Relaxed structures: La3NiAl5

In La3NiAl5, one Al atom in 15 (9-fold site) was replaced by Si, Ge or Sn. All runs used one cell of 27 atoms, in which the atoms and the lattice relaxed.

La3NiAl5 (P31m), relaxed in r2SCAN:
{"group": "P31m", "cell": {"a": 7.246, "c": 4.54}, "sites": [["Al", "2b", "1/3", "2/3", 0.4999], ["Al", "3c", 0, 0.776, 0.4999], ["La", "3c", 0, 0.3973, 0], ["Ni", "1a", 0, 0, 0.0003]]}

La3NiAl5 (P31m), relaxed in PBEsol:
{"group": "P31m", "cell": {"a": 7.174, "c": 4.455}, "sites": [["Al", "2b", "1/3", "2/3", 0.5], ["Al", "3c", 0, 0.2251, 0.5], ["La", "3c", 0, 0.6013, 0.9999], ["Ni", "1a", 0, 0, 0.0001]]}

Si substituting for Al (9-fold site) in La3NiAl5 (P31m), 1 in 15, relaxed in r2SCAN:
{"group": "R3", "cell": {"a": 12.564, "c": 13.485}, "sites": [["Al", "3a", 0, 0, 0.1653], ["Al", "3a", 0, 0, 0.8343], ["Al", "9b", 0.0015, 0.6673, 0.8333], ["Al", "9b", 0.1478, 0.4058, 0.1679], ["Al", "9b", 0.148, 0.4071, 0.4993], ["Al", "9b", 0.152, 0.4084, 0.8327], ["La", "9b", 0.0663, 0.8685, 0.6645], ["La", "9b", 0.0669, 0.8694, 0.3359], ["La", "9b", 0.069, 0.8674, 0.9997], ["Ni", "9b", 0.0001, 0.3357, 0.9999], ["Si", "3a", 0, 0, 0.5005]]}

Si substituting for Al (9-fold site) in La3NiAl5 (P31m), 1 in 15, relaxed in PBEsol:
{"group": "R3", "cell": {"a": 12.431, "c": 13.242}, "sites": [["Al", "3a", 0, 0, 0.1649], ["Al", "3a", 0, 0, 0.835], ["Al", "9b", 0.0001, 0.6666, 0.5], ["Al", "9b", 0.1488, 0.407, 0.5], ["Al", "9b", 0.1505, 0.4086, 0.1676], ["Al", "9b", 0.1515, 0.4082, 0.8324], ["La", "9b", 0.0651, 0.8685, 0.665], ["La", "9b", 0.066, 0.8689, 0.335], ["La", "9b", 0.068, 0.8665, 0.9999], ["Ni", "9b", 0.0003, 0.3355, 0], ["Si", "3a", 0, 0, 0.5001]]}

Ge substituting for Al (9-fold site) in La3NiAl5 (P31m), 1 in 15, relaxed in r2SCAN:
{"group": "R3", "cell": {"a": 12.597, "c": 13.467}, "sites": [["Al", "3a", 0, 0, 0.1657], ["Al", "3a", 0, 0, 0.8338], ["Al", "9b", 0.0021, 0.6674, 0.8333], ["Al", "9b", 0.1446, 0.4022, 0.168], ["Al", "9b", 0.1481, 0.4076, 0.4992], ["Al", "9b", 0.1531, 0.4087, 0.8328], ["Ge", "3a", 0, 0, 0.5006], ["La", "9b", 0.0667, 0.8682, 0.6646], ["La", "9b", 0.0673, 0.8694, 0.3359], ["La", "9b", 0.0689, 0.8676, 0.9996], ["Ni", "9b", 0.0023, 0.3334, 0.3333]]}

Ge substituting for Al (9-fold site) in La3NiAl5 (P31m), 1 in 15, relaxed in PBEsol:
{"group": "R3", "cell": {"a": 12.462, "c": 13.233}, "sites": [["Al", "3a", 0, 0, 0.1653], ["Al", "3a", 0, 0, 0.8346], ["Al", "9b", 0.0005, 0.6669, 0.8333], ["Al", "9b", 0.1476, 0.4051, 0.1676], ["Al", "9b", 0.149, 0.4075, 0.4999], ["Al", "9b", 0.1524, 0.4085, 0.8326], ["Ge", "3a", 0, 0, 0.5002], ["La", "9b", 0.0657, 0.8682, 0.6652], ["La", "9b", 0.0665, 0.8689, 0.3349], ["La", "9b", 0.068, 0.8668, 0.9999], ["Ni", "9b", 0.0002, 0.3352, 0]]}

Sn substituting for Al (9-fold site) in La3NiAl5 (P31m), 1 in 15, relaxed in r2SCAN:
{"group": "R3", "cell": {"a": 12.642, "c": 13.601}, "sites": [["Al", "3a", 0, 0, 0.1664], ["Al", "3a", 0, 0, 0.8337], ["Al", "9b", 0.0008, 0.6671, 0.1667], ["Al", "9b", 0.1429, 0.4009, 0.1663], ["Al", "9b", 0.149, 0.4084, 0.5], ["Al", "9b", 0.1534, 0.409, 0.8337], ["La", "9b", 0.0692, 0.8678, 0.9998], ["La", "9b", 0.0701, 0.8671, 0.6682], ["La", "9b", 0.0704, 0.8674, 0.3319], ["Ni", "9b", 0.0003, 0.3341, 0.9999], ["Sn", "3a", 0, 0, 0.5001]]}

Sn substituting for Al (9-fold site) in La3NiAl5 (P31m), 1 in 15, relaxed in PBEsol:
{"group": "R3", "cell": {"a": 12.52, "c": 13.342}, "sites": [["Al", "3a", 0, 0, 0.5004], ["Al", "3a", 0, 0, 0.8333], ["Al", "9b", 0.0004, 0.6683, 0.1667], ["Al", "9b", 0.1449, 0.4024, 0.8327], ["Al", "9b", 0.1496, 0.4084, 0.167], ["Al", "9b", 0.1532, 0.4089, 0.5004], ["La", "9b", 0.0678, 0.8672, 0.6667], ["La", "9b", 0.0691, 0.8669, 0.3352], ["La", "9b", 0.0694, 0.8667, 0.998], ["Ni", "9b", 0.0004, 0.3337, 0.6666], ["Sn", "3a", 0, 0, 0.1664]]}
